Relaxed structures: Fm-3m KI(100) on P63mc CdS(11-20)

2 cells of KI(100) on 1 of CdS(11-20), with [010] along [0001]; the film is strained by +2.5% and −3.6% in the plane and +0.4% along its normal. The learned potential PET-MAD placed the film on the substrate, for up to three pairs of terminations. DFT then relaxed up to 6 Å on each side of the interface, with the rest of the substrate held and the rest of the film rigid, and the same atoms of each slab alone.

The interface (18 Cd, 12 I, 12 K and 18 S atoms), relaxed in r2SCAN+rVV10:
60
Lattice="6.7608 0 0 0 7.1867 0 0 0 50.4" pbc="T T F"
S 0.743 2.268 6.619
S 4.123 4.918 6.623
Cd 3.047 2.802 7.238
Cd 6.428 4.382 7.238
Cd 6.753 1.165 8.741
Cd 3.371 6.02 8.744
S 4.187 1.238 8.841
S 0.806 5.948 8.841
S 0.809 2.373 10.862
Cd 3.357 2.417 10.934
S 4.19 4.813 10.864
Cd 6.738 4.767 10.934
Cd 0.003 1.198 12.96
S 4.223 1.198 12.96
S 0.842 5.989 12.96
Cd 3.383 5.989 12.96
S 0.842 2.396 15.034
Cd 3.383 2.396 15.034
Cd 0.003 4.791 15.034
S 4.223 4.791 15.034
Cd 0.003 1.198 17.109
S 4.223 1.198 17.109
S 0.842 5.989 17.109
Cd 3.383 5.989 17.109
S 0.844 2.388 19.175
Cd 3.388 2.403 19.174
Cd 0.008 4.784 19.174
S 4.225 4.798 19.176
Cd 0.005 1.178 21.247
Cd 3.385 6.008 21.248
S 4.217 1.219 21.263
S 0.837 5.967 21.262
Cd 3.241 2.623 23.112
Cd 6.62 4.564 23.111
S 0.795 2.283 23.344
S 4.175 4.904 23.346
I 3.898 1.786 26.102
I 0.516 5.392 26.109
K 0.504 1.744 26.295
K 3.883 5.429 26.298
K 3.866 1.824 29.689
K 0.484 5.396 29.692
I 0.485 1.805 29.754
I 3.865 5.415 29.756
K 0.481 1.816 33.23
I 3.862 1.816 33.23
I 0.481 5.409 33.23
K 3.862 5.409 33.23
I 0.481 1.816 36.751
K 3.862 1.816 36.751
K 0.481 5.409 36.751
I 3.862 5.409 36.751
I 3.869 1.821 40.244
I 0.489 5.415 40.244
K 0.488 1.823 40.269
K 3.868 5.416 40.269
K 3.864 1.822 43.722
K 0.484 5.415 43.722
I 0.484 1.824 43.785
I 3.864 5.418 43.785

The strained slab of Fm-3m KI(100) alone (12 I and 12 K atoms), relaxed in r2SCAN+rVV10:
24
Lattice="6.7608 0 0 0 7.1867 0 0 0 30.72" pbc="T T F"
K 0.482 1.826 6.633
I 3.862 1.829 6.566
I 0.481 5.423 6.566
K 3.862 5.419 6.633
I 0.48 1.823 10.108
K 3.861 1.821 10.082
K 0.481 5.414 10.082
I 3.861 5.417 10.108
K 0.479 1.818 13.599
I 3.86 1.818 13.599
I 0.479 5.411 13.599
K 3.86 5.411 13.599
I 0.479 1.818 17.119
K 3.86 1.818 17.119
K 0.479 5.411 17.119
I 3.86 5.411 17.119
K 0.485 1.825 20.638
I 3.867 1.824 20.613
I 0.487 5.417 20.613
K 3.866 5.419 20.638
K 3.862 1.824 24.09
K 0.482 5.418 24.09
I 0.481 1.827 24.154
I 3.862 5.42 24.154
